Relaxed point defects in Bi2Mo3O12 (P21/c)

Each is one defect in a periodic cell, named by the atoms that it adds and removes. Nearby atoms may have rearranged, and its site needn't be the most stable one. Unless it was free, the lattice is the bulk crystal's, which may come from another functional.

Ag in place of one Bi atom (AgBi15Mo24O96), loosely relaxed in r2SCAN:
136
Lattice="4.9268 0 -10.8833 7.7082 -11.4661 -0.0292 -7.7082 -11.4661 0.0292" pbc="T T T"
O 2.505 -17.866 -10.663
O 2.55 -6.443 -10.601
O 9.415 -14.822 -10.161
O 10.426 -9.089 -10.215
Bi 3.845 -15.663 -10.077
O 1.64 -14.767 -10.118
O 5.608 -12.029 -10.062
O 2.831 -9.119 -10.128
O 5.546 -9.072 -10.06
O 5.422 -20.453 -9.988
Mo 4.207 -10.172 -10.005
Bi 3.823 -4.262 -9.971
Mo 4.097 -21.57 -9.897
O 2.108 -11.759 -9.869
O 9.98 -11.75 -9.852
Mo 7.678 -15.47 -9.806
O -2.327 -11.998 -9.841
Mo -0.062 -15.434 -9.704
O 5.495 -17.684 -9.422
O 5.904 -14.938 -9.34
O 5.883 -3.493 -9.188
O 5.384 -6.465 -9.115
O 3.6 -13.825 -8.754
O 7.858 -13.586 -8.781
Mo 1.93 -12.966 -8.693
Mo 9.647 -12.995 -8.722
O 8.047 -16.615 -8.585
O 0.153 -13.577 -8.592
O 3.576 -2.448 -8.619
O 0.339 -16.597 -8.499
Bi 1.674 -18.634 -8.337
O 4.241 -10.857 -8.283
Bi 1.713 -7.253 -8.227
O 4.08 -22.127 -8.097
O 3.153 -16.514 -8.111
Bi 5.716 -12.997 -8.119
O 3.816 -19.279 -8.011
Bi -2.042 -13.051 -7.952
O 3.155 -5.159 -8.026
Mo 5.46 -18.562 -7.885
O -0.711 -10.89 -7.855
O 7.144 -10.927 -7.805
O -0.511 -7.849 -7.729
O 3.788 -8.145 -7.584
O 7.279 -7.906 -7.641
Mo 5.482 -7.306 -7.59
O 9.651 -12.244 -7.18
O 2.071 -12.146 -7.151
O 9.301 -9.226 -7.084
O 1.428 -9.253 -7.049
O 5.261 -17.394 -6.657
Mo -0.359 -9.721 -6.661
Mo 7.508 -9.763 -6.605
Ag 3.586 -21.046 -6.454
Mo 3.302 -15.886 -6.374
O -2.131 -8.966 -6.38
O 5.283 -6.114 -6.407
O 1.85 -17.777 -6.322
O 4.643 -14.791 -6.26
Bi 3.56 -10.006 -6.324
O 1.771 -6.309 -6.267
Mo 3.182 -4.457 -6.299
O 1.934 -14.822 -6.226
O 5.751 -9.14 -6.24
O 4.584 -3.447 -6.158
O 1.868 -3.342 -6.209
O 4.896 -12.119 -5.672
O -2.813 -12.242 -5.586
O 7.841 -10.755 -5.186
O -0.124 -10.725 -5.243
O 3.176 -19.791 -4.821
O 0.432 -19.563 -4.766
Mo 1.857 -18.604 -4.67
O 3.301 -16.708 -4.69
O 6.963 -13.801 -4.661
O 0.279 -8.069 -4.696
O -0.761 -13.914 -4.597
Bi 1.387 -13.02 -4.575
O 2.995 -8.184 -4.598
Mo 1.676 -7.056 -4.551
O 3.127 -5.219 -4.586
Bi 1.441 -1.436 -4.47
O -0.368 -16.911 -4.449
O -0.263 -5.39 -4.445
Mo 5.238 -13.169 -4.295
Mo -2.482 -13.222 -4.198
O 3.464 -13.735 -3.884
O -4.246 -13.759 -3.74
O 2.865 -10.817 -3.732
O -4.852 -10.925 -3.493
Mo -0.5 -15.725 -3.26
O 5.441 -15.07 -3.258
O 1.194 -14.878 -3.327
Mo -0.493 -4.209 -3.244
O 1.159 -3.329 -3.205
O -2.271 -15.138 -3.142
O 1.868 -17.907 -2.972
O -2.11 -12.064 -2.983
O 5.555 -12.046 -3.041
Bi -0.823 -9.974 -2.789
Bi 6.939 -9.984 -2.759
O 1.738 -6.369 -2.823
Bi 3.285 -15.732 -2.727
O 0.723 -12.104 -2.622
Bi 3.237 -4.274 -2.641
O 8.35 -12.104 -2.541
O 4.6 -6.347 -2.426
O -3.101 -6.353 -2.337
O 1.33 -20.542 -2.197
Mo 2.963 -9.963 -2.213
O 4.738 -9.354 -2.233
O 1.306 -9.084 -2.192
O -2.977 -9.395 -2.102
Mo -4.76 -10.005 -2.029
O -0.3 -16.584 -1.726
O -0.426 -5.056 -1.721
O -0.991 -19.461 -1.593
O -0.994 -8.012 -1.59
Mo 4.948 -7.47 -1.181
Mo -2.754 -7.486 -1.098
O 2.752 -11.14 -1.007
Bi 1.084 -18.626 -0.938
O -0.56 -13.894 -0.876
Mo 0.771 -12.772 -0.902
Bi 1.066 -7.241 -0.878
O 2.149 -13.813 -0.776
O -5.077 -11.102 -0.764
O -0.663 -10.922 -0.836
O 7.05 -10.867 -0.782
O 3.223 -8.102 -0.785
Mo 0.634 -1.245 -0.752
O -4.478 -8.102 -0.685
O -0.665 -2.392 -0.733
O -5.69 -13.733 -0.515
O 2.442 -16.488 -0.335
O 2.338 -4.992 -0.235

Ag in place of one Bi atom (AgBi15Mo24O96, charge -1, atomic moments summing to 0.9 μB), loosely relaxed in r2SCAN:
136
Lattice="4.9268 0 -10.8833 7.7082 -11.4661 -0.0292 -7.7082 -11.4661 0.0292" pbc="T T T"
O 2.531 -17.894 -10.58
O 2.565 -6.426 -10.632
O 9.482 -14.692 -10.158
O 10.5 -9.094 -10.159
O 1.7 -14.828 -10.07
O 2.806 -9.149 -10.116
Mo 4.164 -21.609 -9.975
O 5.499 -20.488 -10.002
O -2.096 -12.024 -9.97
O 5.479 -12.029 -10.003
Mo 4.199 -10.181 -9.965
O 5.51 -9.053 -10.008
Bi 3.851 -4.217 -10.041
Bi 3.864 -15.787 -9.945
Mo 7.725 -15.351 -9.947
O 2.221 -11.834 -9.851
O 9.934 -11.737 -9.933
Mo -0.025 -15.464 -9.714
O 5.947 -14.959 -9.373
O 5.921 -3.469 -9.262
O 5.29 -17.828 -9.213
O 5.324 -6.386 -9.193
O 8.046 -16.642 -8.854
O 7.889 -13.566 -8.768
Mo 9.682 -12.948 -8.762
O 3.631 -2.355 -8.684
O 3.613 -13.906 -8.61
O 0.193 -13.596 -8.624
Mo 1.973 -13.005 -8.645
O 0.318 -16.633 -8.504
Bi 1.722 -7.221 -8.268
Bi 1.678 -18.687 -8.179
O -3.509 -10.803 -8.229
O 4.219 -10.831 -8.231
Bi 5.72 -13.011 -8.084
O 3.144 -5.106 -8.054
Bi -1.983 -13 -8.01
O 3.166 -16.632 -7.926
O -0.632 -10.899 -7.804
O 7.036 -10.899 -7.845
Mo 5.458 -18.695 -7.683
O -0.497 -7.857 -7.743
O 7.19 -7.877 -7.701
Mo 5.444 -7.231 -7.666
O 3.772 -19.524 -7.576
O 3.783 -8.102 -7.608
O 9.709 -12.133 -7.224
O 2.052 -12.145 -7.123
O 1.486 -9.191 -7.06
O 9.155 -9.221 -7.053
Mo 7.402 -9.777 -6.601
Mo -0.269 -9.726 -6.609
O 5.38 -17.502 -6.491
O 5.27 -6.035 -6.476
Bi 3.545 -21.411 -6.289
Mo 3.267 -15.846 -6.252
Bi 3.558 -9.975 -6.288
O 1.732 -6.25 -6.291
Mo 3.188 -4.407 -6.343
O 1.842 -3.317 -6.274
O 1.588 -17.772 -6.192
O 1.893 -14.768 -6.188
O 4.656 -14.812 -6.156
O -1.991 -9.062 -6.225
O 5.691 -9.102 -6.208
O 4.563 -3.352 -6.236
O -3.082 -12.081 -5.713
O 4.907 -12.161 -5.647
O 7.738 -10.845 -5.238
O 0.095 -10.723 -5.206
O -0.888 -13.581 -5.128
O 0.23 -19.7 -4.651
O 3.233 -16.712 -4.658
O 0.33 -8.043 -4.697
O 2.959 -19.628 -4.63
Bi 1.343 -13.013 -4.58
O 3.043 -8.111 -4.644
Mo 1.709 -7.006 -4.58
O 3.164 -5.168 -4.634
Mo 1.568 -18.591 -4.544
O 6.928 -13.873 -4.537
Bi 1.335 -1.536 -4.526
Mo -2.493 -13.137 -4.42
O -0.394 -5.39 -4.371
O -0.412 -17.074 -4.244
Mo 5.132 -13.19 -4.216
O -4.225 -13.776 -3.849
O 3.414 -13.689 -3.843
O 2.892 -10.761 -3.718
O -4.815 -10.794 -3.64
O 0.902 -14.814 -3.284
O -2.093 -15.013 -3.195
O -2.075 -12.029 -3.176
Mo -0.577 -4.194 -3.181
O 1.17 -3.369 -3.225
O 5.383 -15.086 -3.142
Mo -0.515 -15.885 -3.019
O 5.512 -12.025 -3.005
O 1.687 -17.866 -2.855
O 1.772 -6.312 -2.854
Bi -0.72 -9.96 -2.791
Bi 6.948 -9.986 -2.803
Ag 3.201 -16.003 -2.701
Bi 3.214 -4.179 -2.68
O 0.685 -12.092 -2.608
O 8.438 -12.085 -2.593
O -3.034 -6.426 -2.394
O 4.708 -6.276 -2.366
Mo 3.014 -9.914 -2.198
O -2.913 -9.394 -2.17
O 4.792 -9.296 -2.246
O 1.354 -9.036 -2.194
O 1.341 -20.551 -2.146
Mo -4.699 -9.964 -2.112
O -0.933 -8.023 -1.567
O -0.383 -5.047 -1.637
O -0.935 -19.473 -1.547
O -0.359 -16.663 -1.416
Mo -2.709 -7.497 -1.124
Mo 4.998 -7.442 -1.144
O 2.812 -11.073 -0.985
Bi 1.084 -18.717 -0.852
Mo 0.646 -12.753 -0.875
O -4.934 -11.155 -0.919
Bi 1.084 -7.171 -0.906
O -0.618 -13.94 -0.823
O -0.64 -10.911 -0.836
O 7.075 -10.901 -0.829
O 3.27 -8.064 -0.802
O -0.55 -2.405 -0.8
Mo 0.78 -1.287 -0.833
O -5.549 -13.803 -0.674
O -4.431 -8.145 -0.732
O 2.648 -16.227 -0.605
O 2.082 -13.676 -0.642
O 2.403 -5.008 -0.266

Pd in place of one Bi atom (Bi15Mo24O96Pd, charge -1), loosely relaxed in r2SCAN:
136
Lattice="4.9268 0 -10.8833 7.7082 -11.4661 -0.0292 -7.7082 -11.4661 0.0292" pbc="T T T"
O 2.511 -17.85 -10.652
O 2.523 -6.476 -10.574
O 2.857 -9.13 -10.174
O 10.338 -9.002 -10.155
O 5.459 -20.423 -10.09
Bi 3.798 -15.714 -10.053
O 1.635 -14.818 -10.085
O 9.355 -14.822 -10.129
O -1.834 -12.121 -10.121
O 5.559 -12.043 -10.057
Mo 4.066 -21.496 -10.018
Mo 4.24 -10.165 -10.003
O 5.565 -9.053 -10.029
Bi 3.826 -4.21 -9.991
O 2.067 -11.778 -9.863
O 9.613 -11.718 -9.92
Mo 7.625 -15.491 -9.753
Mo -0.062 -15.498 -9.655
O 5.349 -17.763 -9.341
O 5.857 -14.968 -9.325
O 5.876 -3.476 -9.276
O 5.327 -6.434 -9.135
Mo 9.561 -12.98 -8.798
O 3.583 -2.311 -8.842
O 3.574 -13.837 -8.749
O 7.789 -13.641 -8.727
Mo 1.901 -12.99 -8.688
O 0.136 -13.622 -8.594
O 4.183 -22.427 -8.535
O 7.985 -16.639 -8.531
O 0.3 -16.613 -8.426
Bi 1.748 -18.895 -8.259
O 4.204 -10.839 -8.283
Bi 1.649 -7.256 -8.186
O 3.173 -16.53 -8.101
Bi 5.653 -13.002 -8.106
Bi -2.1 -12.89 -8.118
O 3.155 -5.032 -8.014
O 3.856 -19.586 -7.862
Mo 5.389 -18.673 -7.822
O -0.684 -10.913 -7.811
O 7.001 -10.921 -7.824
O -0.576 -7.909 -7.722
O 3.745 -8.091 -7.593
O 7.198 -7.814 -7.585
Mo 5.427 -7.223 -7.578
O 9.612 -12.269 -7.226
O 9.12 -9.294 -7.151
O 2.031 -12.183 -7.141
O 1.434 -9.198 -7.037
O 5.146 -17.516 -6.58
Mo -0.323 -9.764 -6.587
Mo 7.444 -9.758 -6.64
Mo 3.281 -15.942 -6.364
O 5.18 -5.979 -6.439
O 2.033 -17.869 -6.293
Bi 3.574 -9.946 -6.314
Mo 3.233 -4.362 -6.294
O 1.915 -14.875 -6.231
O 4.62 -14.84 -6.217
O 5.671 -9.054 -6.233
O 1.741 -6.275 -6.25
O 1.835 -3.333 -6.186
O 4.541 -3.217 -6.197
O -2 -9.089 -6.125
O 4.832 -12.138 -5.689
O -2.807 -11.855 -5.427
O 0.069 -10.792 -5.205
O 7.706 -10.764 -5.19
Pd -3.454 -9.969 -5.047
O 0.664 -19.578 -4.698
O -0.854 -13.832 -4.675
O 6.913 -13.817 -4.737
O 0.33 -8.081 -4.654
Bi 1.333 -1.458 -4.653
Mo 2.061 -18.589 -4.573
O 3.258 -16.688 -4.613
Bi 1.342 -13.014 -4.617
O 3.044 -8.132 -4.605
Mo 1.702 -7.032 -4.554
O 3.199 -5.147 -4.613
O 3.458 -19.662 -4.534
O -0.591 -16.881 -4.373
O -0.358 -5.407 -4.439
Mo 5.188 -13.182 -4.318
Mo -2.506 -13.134 -4.184
O 3.429 -13.722 -3.87
O -4.274 -13.686 -3.817
O 2.874 -10.787 -3.739
O -4.677 -10.702 -3.647
O 1.117 -14.886 -3.341
O 1.116 -3.315 -3.307
Mo -0.577 -15.71 -3.17
O 5.418 -15.054 -3.228
Mo -0.532 -4.212 -3.247
O 5.564 -12.048 -3.081
O -2.295 -15.007 -3.029
O 1.857 -17.839 -2.891
O -2.124 -12.126 -2.872
Bi 6.955 -10.046 -2.772
Bi -0.736 -9.919 -2.802
O 1.757 -6.307 -2.842
Bi 3.204 -15.705 -2.667
O 0.719 -12.11 -2.653
O 8.443 -12.02 -2.626
Bi 3.183 -4.185 -2.627
O 4.608 -6.317 -2.394
O -3.093 -6.316 -2.295
Mo 2.973 -9.945 -2.216
O 4.745 -9.356 -2.231
O 1.322 -9.042 -2.212
O 1.33 -20.594 -2.113
Mo -4.697 -9.926 -2.01
O -2.888 -9.392 -2.049
O -0.354 -16.597 -1.665
O -0.401 -5.053 -1.723
O -0.989 -19.463 -1.582
O -0.956 -7.955 -1.625
Mo 4.962 -7.453 -1.163
Mo -2.704 -7.484 -1.103
O 2.715 -11.132 -1.025
Bi 1.048 -18.669 -0.879
O -5.495 -13.927 -0.877
O -0.565 -13.888 -0.912
Mo 0.752 -12.76 -0.92
O -4.895 -11.209 -0.933
O -0.589 -10.889 -0.86
Bi 1.135 -7.174 -0.862
Mo 0.851 -1.376 -0.917
O 2.128 -13.807 -0.782
O 6.938 -10.924 -0.777
O -4.467 -8.174 -0.765
O 3.22 -8.094 -0.798
O -0.527 -2.434 -0.843
O 2.403 -16.505 -0.291
O 2.38 -5.083 -0.202

Pd in place of one Bi atom (Bi15Mo24O96Pd, charge +1), loosely relaxed in r2SCAN:
136
Lattice="4.9268 0 -10.8833 7.7082 -11.4661 -0.0292 -7.7082 -11.4661 0.0292" pbc="T T T"
O 2.48 -17.852 -10.676
O 2.539 -6.439 -10.613
O 9.408 -14.839 -10.181
O 10.439 -9.055 -10.221
Bi 3.826 -15.655 -10.063
O 1.64 -14.766 -10.116
O 5.617 -12.04 -10.055
O 2.833 -9.115 -10.104
O 5.545 -9.075 -10.058
O 5.418 -20.469 -10.003
Mo 4.207 -10.173 -9.994
Bi 3.818 -4.258 -9.999
Mo 4.085 -21.57 -9.926
Mo 7.674 -15.481 -9.807
O -2.36 -11.992 -9.829
O 2.114 -11.766 -9.849
O 10.002 -11.74 -9.848
Mo -0.073 -15.417 -9.728
O 5.899 -14.974 -9.317
O 5.368 -17.838 -9.239
O 5.88 -3.49 -9.186
O 5.395 -6.473 -9.12
O 7.859 -13.595 -8.793
O 3.594 -13.844 -8.729
Mo 1.929 -12.962 -8.665
Mo 9.648 -12.998 -8.733
O 8.047 -16.646 -8.6
O 0.15 -13.568 -8.586
O 3.568 -2.461 -8.63
O 0.324 -16.604 -8.529
Bi 1.59 -18.562 -8.344
O 4.259 -10.868 -8.274
Bi 1.817 -7.21 -8.264
O 4.053 -22.033 -8.084
O 3.186 -16.564 -8.07
Bi 5.724 -13.007 -8.112
O 3.154 -5.185 -8.047
Bi -2.046 -13.064 -7.949
O -0.706 -10.858 -7.838
O 7.174 -10.932 -7.821
O 3.759 -19.362 -7.748
Mo 5.581 -18.605 -7.68
O 7.309 -7.918 -7.676
O 3.811 -8.146 -7.573
O -0.413 -7.792 -7.641
Mo 5.504 -7.311 -7.599
O 9.667 -12.255 -7.19
O 2.081 -12.127 -7.134
O 9.345 -9.239 -7.107
O 1.454 -9.308 -7.045
Pd 3.594 -20.853 -6.585
Mo 7.542 -9.773 -6.618
Mo -0.295 -9.725 -6.634
O 5.393 -17.392 -6.52
Mo 3.252 -15.84 -6.367
O -2.145 -8.933 -6.381
O 5.33 -6.117 -6.42
O 1.724 -17.707 -6.326
O 1.894 -14.765 -6.282
Bi 3.605 -10.03 -6.309
O 5.784 -9.149 -6.262
O 1.791 -6.313 -6.273
Mo 3.181 -4.464 -6.31
O 4.62 -14.782 -6.248
O 1.866 -3.356 -6.217
O 4.58 -3.448 -6.193
O 4.902 -12.119 -5.671
O -2.833 -12.225 -5.586
O -0.122 -10.752 -5.23
O 7.858 -10.775 -5.211
O 3.151 -19.676 -4.954
O 0.407 -19.597 -4.786
Mo 1.773 -18.558 -4.692
O 3.234 -16.666 -4.698
O 6.964 -13.809 -4.662
O 0.285 -8.099 -4.744
O -0.76 -13.904 -4.617
Bi 1.379 -12.988 -4.557
O 3.001 -8.19 -4.603
Mo 1.677 -7.073 -4.569
O 3.147 -5.222 -4.602
O -0.286 -16.936 -4.452
O -0.259 -5.403 -4.451
Bi 1.444 -1.446 -4.465
Mo 5.242 -13.177 -4.294
Mo -2.481 -13.219 -4.209
O 3.461 -13.731 -3.878
O -4.241 -13.765 -3.745
O 2.856 -10.822 -3.735
O -4.856 -10.882 -3.526
Mo -0.487 -15.73 -3.278
O 5.435 -15.078 -3.273
O 1.188 -14.859 -3.315
Mo -0.491 -4.217 -3.255
O -2.264 -15.157 -3.189
O 1.163 -3.342 -3.212
O 1.853 -17.935 -2.97
O -2.114 -12.071 -2.984
O 5.56 -12.054 -3.042
Bi -0.823 -9.991 -2.773
Bi 6.927 -9.98 -2.775
O 1.73 -6.382 -2.845
Bi 3.282 -15.705 -2.717
Bi 3.251 -4.281 -2.659
O 0.706 -12.104 -2.605
O 8.367 -12.115 -2.539
O -3.106 -6.351 -2.355
O 4.594 -6.357 -2.443
O 1.315 -20.546 -2.184
Mo 2.962 -9.97 -2.211
O 4.737 -9.363 -2.234
O 1.3 -9.093 -2.191
O -2.977 -9.386 -2.114
Mo -4.759 -9.997 -2.038
O -0.313 -16.575 -1.742
O -0.434 -5.06 -1.729
O -0.996 -19.46 -1.607
O -0.999 -8.012 -1.593
Mo 4.941 -7.468 -1.189
Mo -2.759 -7.482 -1.119
O 2.756 -11.15 -1.009
Bi 1.077 -18.653 -0.949
Mo 0.762 -12.785 -0.887
Bi 1.062 -7.247 -0.897
O -0.574 -13.901 -0.842
O 2.138 -13.83 -0.772
O -5.057 -11.112 -0.787
O -0.678 -10.929 -0.819
O 7.042 -10.875 -0.804
O 3.219 -8.108 -0.796
O -4.483 -8.105 -0.706
O -0.667 -2.394 -0.74
Mo 0.626 -1.241 -0.748
O -5.698 -13.723 -0.475
O 2.397 -16.502 -0.322
O 2.325 -4.964 -0.256

Pd in place of one Bi atom (Bi15Mo24O96Pd, charge -3), relaxed in r2SCAN:
136
Lattice="4.9268 0 -10.8833 7.7082 -11.4661 -0.0292 -7.7082 -11.4661 0.0292" pbc="T T T"
O 2.517 -17.835 -10.625
O 2.567 -6.477 -10.598
O 9.367 -14.845 -10.171
O 9.702 -11.825 -10.214
O 2.806 -9.161 -10.206
O 1.665 -14.832 -10.056
O -1.659 -12.068 -10.137
O 5.565 -12.01 -10.068
O 10.383 -9.011 -10.127
Mo 4.138 -21.461 -10.044
O 5.511 -20.361 -10.039
Bi 3.821 -15.733 -10.028
Mo 4.208 -10.166 -10.049
O 5.52 -9.029 -10.045
Bi 3.881 -4.22 -10.034
O 2.04 -11.831 -9.872
Mo 7.637 -15.471 -9.728
Mo -0.027 -15.53 -9.643
O 5.346 -17.674 -9.359
O 5.874 -14.924 -9.31
O 5.927 -3.501 -9.313
O 5.324 -6.398 -9.179
Mo 9.613 -12.968 -8.976
O 3.623 -2.325 -8.883
O 7.832 -13.596 -8.754
O 3.596 -13.837 -8.712
Mo 1.92 -13.006 -8.656
O -3.48 -10.984 -8.565
O 7.975 -16.606 -8.489
O 0.177 -13.656 -8.529
O 0.323 -16.665 -8.418
O 4.178 -10.852 -8.323
Bi 1.765 -18.864 -8.18
Bi 1.633 -7.314 -8.208
O 3.179 -16.569 -8.078
Bi 5.679 -12.963 -8.115
Bi -2.068 -12.852 -8.129
O 3.151 -5.066 -8.089
O 7.03 -10.894 -7.867
O 3.929 -19.585 -7.782
Mo 5.385 -18.572 -7.825
O 3.715 -8.114 -7.706
O 7.183 -7.824 -7.669
O -0.81 -10.912 -7.605
O -0.697 -7.939 -7.596
Mo 5.4 -7.254 -7.65
O 9.727 -12.054 -7.502
O 2.059 -12.136 -7.135
O 1.445 -9.162 -7.032
O 9.108 -9.241 -7.027
Mo 7.382 -9.723 -6.652
O 5.161 -17.467 -6.531
O 5.146 -6.078 -6.45
Bi 3.484 -9.985 -6.37
Mo -0.329 -9.779 -6.376
Mo 3.188 -4.411 -6.366
Mo 3.236 -15.949 -6.328
O 1.881 -14.863 -6.287
O 5.612 -9.038 -6.331
O 1.808 -6.276 -6.305
O 1.893 -3.244 -6.332
O 2.036 -17.879 -6.247
O 4.571 -14.853 -6.171
O 4.597 -3.426 -6.23
Pd 2.901 -22.548 -5.849
O -2.834 -12.278 -5.696
O 4.814 -12.153 -5.707
O -1.77 -9.284 -5.562
O 7.594 -10.727 -5.206
O 0.383 -10.821 -5.107
O 6.841 -13.905 -4.773
O 0.453 -8.052 -4.663
Bi 1.397 -1.46 -4.655
O 0.442 -19.507 -4.625
O 3.155 -16.624 -4.56
O -0.744 -13.869 -4.62
Bi 1.38 -12.979 -4.608
O 3.15 -8.103 -4.622
Mo 1.82 -6.999 -4.556
O 3.078 -5.13 -4.624
Mo 1.842 -18.488 -4.458
O -0.416 -16.849 -4.437
O -0.406 -5.428 -4.387
Mo 5.211 -13.184 -4.323
O 3.132 -19.553 -4.152
Mo -2.489 -13.195 -4.242
O -4.313 -13.697 -3.825
O 3.456 -13.71 -3.815
O -4.716 -10.633 -3.772
O 2.942 -10.774 -3.706
Mo -0.538 -15.669 -3.233
O -2.317 -15.032 -3.177
O 1.143 -14.84 -3.249
Mo -0.539 -4.237 -3.185
O 1.097 -3.369 -3.246
O 5.442 -15.023 -3.098
O -2.116 -11.961 -3.099
O 5.64 -12.037 -3.11
Bi -0.762 -9.907 -2.887
O 1.7 -17.669 -2.795
Bi 7.016 -9.99 -2.808
O 1.798 -6.326 -2.83
O 8.506 -11.99 -2.658
Bi 3.21 -15.647 -2.606
O 0.747 -12.102 -2.644
Bi 3.187 -4.163 -2.632
O 4.608 -6.34 -2.385
O -3.048 -6.224 -2.33
Mo 2.998 -9.945 -2.177
Mo -4.657 -9.845 -2.225
O 4.771 -9.357 -2.175
O -2.85 -9.292 -2.184
O 1.362 -9.039 -2.207
O 1.317 -20.535 -2.139
O -0.479 -16.506 -1.69
O -0.382 -5.086 -1.652
O -0.925 -7.935 -1.647
O -0.98 -19.45 -1.536
Mo -2.687 -7.429 -1.163
O -4.812 -11.119 -1.104
Mo 4.97 -7.451 -1.133
O 2.7 -11.137 -0.995
Bi 1.087 -18.666 -0.865
O -5.372 -13.885 -0.921
O -0.585 -13.844 -0.899
Mo 0.756 -12.748 -0.924
O -0.619 -10.879 -0.893
Bi 1.124 -7.197 -0.876
Mo 0.988 -1.314 -0.934
O 2.125 -13.807 -0.762
O 7.059 -10.869 -0.79
O -4.435 -8.079 -0.827
O -0.389 -2.371 -0.808
O 3.241 -8.104 -0.748
O 2.389 -16.495 -0.248
O 2.434 -5.083 -0.205

Pd in place of one Bi atom (Bi15Mo24O96Pd, charge -2, atomic moments summing to 1 μB), loosely relaxed in r2SCAN:
136
Lattice="4.9268 0 -10.8833 7.7082 -11.4661 -0.0292 -7.7082 -11.4661 0.0292" pbc="T T T"
O 2.495 -17.84 -10.649
O 2.545 -6.462 -10.603
O 2.845 -9.132 -10.169
O 5.456 -20.41 -10.077
O 1.637 -14.825 -10.07
O 9.359 -14.81 -10.123
O -1.816 -12.125 -10.114
O 5.569 -12.029 -10.061
O 5.556 -9.051 -10.055
O 10.319 -8.994 -10.146
Mo 4.058 -21.475 -10.009
Bi 3.801 -15.721 -10.043
Mo 4.232 -10.164 -10.017
Bi 3.839 -4.196 -9.999
O 2.05 -11.794 -9.853
O 9.601 -11.719 -9.91
Mo 7.631 -15.481 -9.744
Mo -0.062 -15.51 -9.645
O 5.348 -17.751 -9.335
O 5.862 -14.958 -9.321
O 5.884 -3.478 -9.273
O 5.336 -6.43 -9.135
Mo 9.566 -12.974 -8.78
O 3.587 -2.304 -8.832
O 3.579 -13.839 -8.74
O 7.795 -13.638 -8.703
Mo 1.902 -12.998 -8.668
O 0.146 -13.632 -8.559
O 4.182 -22.436 -8.541
O 7.993 -16.631 -8.526
O 0.3 -16.625 -8.413
O 4.208 -10.84 -8.295
Bi 1.762 -18.891 -8.236
Bi 1.669 -7.27 -8.216
O 3.181 -16.548 -8.093
Bi 5.652 -12.986 -8.105
Bi -2.097 -12.866 -8.097
O 3.175 -5.023 -8.028
O 3.885 -19.605 -7.867
Mo 5.42 -18.685 -7.83
O -0.689 -10.917 -7.806
O 7.015 -10.913 -7.798
O -0.534 -7.903 -7.791
O 3.77 -8.104 -7.608
O 7.207 -7.825 -7.6
Mo 5.441 -7.228 -7.584
O 9.621 -12.249 -7.215
O 2.051 -12.172 -7.129
O 9.131 -9.284 -7.111
O 1.475 -9.189 -7.058
O 5.174 -17.544 -6.576
Mo -0.305 -9.754 -6.589
Mo 7.452 -9.75 -6.607
Mo 3.277 -15.951 -6.354
O 5.191 -5.998 -6.43
O 2.022 -17.871 -6.285
Bi 3.566 -9.95 -6.321
O 1.776 -6.274 -6.278
Mo 3.234 -4.375 -6.303
O 1.924 -14.866 -6.247
O 4.629 -14.864 -6.215
O 5.682 -9.052 -6.22
O 1.86 -3.318 -6.201
O 4.57 -3.267 -6.183
O -1.914 -9.06 -6.139
O 4.846 -12.149 -5.694
O -2.777 -12.014 -5.531
O 0.119 -10.783 -5.199
O 7.709 -10.773 -5.164
Pd -3.484 -10.002 -5.11
O 0.553 -19.569 -4.681
O 6.927 -13.811 -4.717
O 0.349 -8.059 -4.69
O 3.234 -16.68 -4.604
O -0.807 -13.879 -4.647
Bi 1.34 -12.998 -4.616
O 3.058 -8.136 -4.616
Mo 1.725 -7.024 -4.571
O 3.178 -5.155 -4.612
Bi 1.357 -1.427 -4.627
Mo 1.956 -18.566 -4.544
O -0.339 -5.386 -4.463
O 3.305 -19.646 -4.433
O -0.528 -16.885 -4.388
Mo 5.195 -13.181 -4.31
Mo -2.5 -13.171 -4.222
O 3.439 -13.721 -3.87
O -4.274 -13.694 -3.812
O 2.88 -10.792 -3.743
O -4.762 -10.763 -3.612
O 1.137 -14.875 -3.317
Mo -0.522 -4.198 -3.263
O 1.127 -3.305 -3.3
Mo -0.561 -15.703 -3.193
O 5.424 -15.051 -3.234
O -2.302 -15.044 -3.067
O 5.558 -12.042 -3.075
O 1.804 -17.792 -2.86
O -2.099 -12.092 -2.944
O 1.754 -6.315 -2.852
Bi -0.817 -9.962 -2.838
Bi 6.957 -10.018 -2.763
Bi 3.199 -15.705 -2.66
O 0.717 -12.108 -2.653
O 8.424 -12.023 -2.606
Bi 3.193 -4.188 -2.63
O 4.595 -6.327 -2.396
O -3.106 -6.303 -2.318
Mo 2.954 -9.941 -2.222
O 4.727 -9.35 -2.223
O 1.309 -9.046 -2.235
O 1.305 -20.581 -2.107
O -2.914 -9.393 -2.051
Mo -4.719 -9.947 -2.039
O -0.376 -16.565 -1.668
O -0.397 -5.046 -1.74
O -1.006 -19.458 -1.566
O -0.981 -7.965 -1.65
Mo 4.942 -7.453 -1.153
Mo -2.723 -7.471 -1.123
O 2.692 -11.125 -1.026
Bi 1.055 -18.663 -0.875
O -5.477 -13.933 -0.874
O -0.568 -13.874 -0.899
Mo 0.754 -12.754 -0.92
O -4.914 -11.2 -0.918
O -0.617 -10.896 -0.868
Bi 1.098 -7.195 -0.895
Mo 0.872 -1.378 -0.904
O 2.13 -13.801 -0.772
O 6.928 -10.901 -0.758
O -4.475 -8.134 -0.757
O 3.199 -8.092 -0.794
O -0.513 -2.431 -0.824
O 2.406 -16.496 -0.282
O 2.38 -5.089 -0.188
